Relaxed structures: Ho on CdS(000-1)

The contact is strained to fit the semiconductor's face, in one or more orientations, and the learned potential PET-MAD chose the terminations. DFT then relaxed each cell, with the semiconductor's middle held.

A periodic cell with two interfaces (Cd21Ho22S27), relaxed in r2SCAN:
70
Lattice="6.2555 3.6116 0 -6.2555 3.6116 0 2.2248 -2.3408 40.7182" pbc="T T T"
Cd -2.085 1.204 1.277
Cd 2.085 1.204 1.277
Cd 0 4.816 1.277
S 0 0 2.111
S -2.085 3.612 2.111
S 2.085 3.612 2.111
Cd 0 0 4.666
Cd -2.085 3.612 4.666
Cd 2.085 3.612 4.666
S -2.085 1.204 5.5
S 2.085 1.204 5.5
S 0 4.816 5.5
Cd 2.076 1.211 8.01
Cd 0.006 4.823 8.032
Cd -2.089 1.199 8.136
S 0.036 -0.004 8.931
S 2.053 3.584 8.932
S -2.098 3.653 8.91
Cd 0.839 -0.391 11.397
Cd 1.247 3.056 11.372
Cd -2.103 4.532 11.351
S -2.104 1.186 12.106
Ho -0.998 2.907 13.798
Ho 5.081 2.974 13.796
Ho 2.09 4.904 13.791
S 0.03 1.133 15.365
S 3.024 2.981 15.356
S -3.137 3.064 15.355
S -0.029 4.8 15.404
Ho 1.041 -0.622 17.135
Ho -2.102 1.189 17.113
Ho 4.126 1.211 17.136
Ho 1.004 2.979 17.136
Ho 2.12 1.192 20.023
Ho -1.002 3.004 20.015
Ho 5.251 2.996 20.002
Ho 2.122 4.79 20.02
Ho 1.087 -0.638 22.824
Ho -2.028 1.198 22.815
Ho 4.216 1.211 22.886
Ho 1.098 3.004 22.877
Ho 0.001 1.128 25.685
Ho -3.201 2.988 25.677
Ho -0.023 4.797 25.727
Ho 3.142 3.039 25.762
S 2.108 1.277 27.348
S -1.114 2.927 27.34
S 5.27 2.902 27.753
S 1.936 4.825 27.76
Ho -2.072 1.263 29.131
Ho 1.314 -0.111 29.301
Ho -0.297 4.183 29.512
S 3.589 -0.003 30.549
S 0.23 1.86 30.594
S 6.741 1.932 31.613
Cd 4.149 2.792 31.565
Cd -1.904 1.998 32.551
Cd 1.517 3.241 32.646
Cd -1.945 2.475 35.218
Cd 2.225 2.475 35.218
Cd 6.395 2.475 35.218
S 0.14 1.271 36.052
S 4.31 1.271 36.052
S 2.225 4.882 36.052
Cd 0.14 1.271 38.607
Cd 4.31 1.271 38.607
Cd 2.225 4.882 38.607
S -1.945 2.475 39.441
S 2.225 2.475 39.441
S 6.395 2.475 39.441
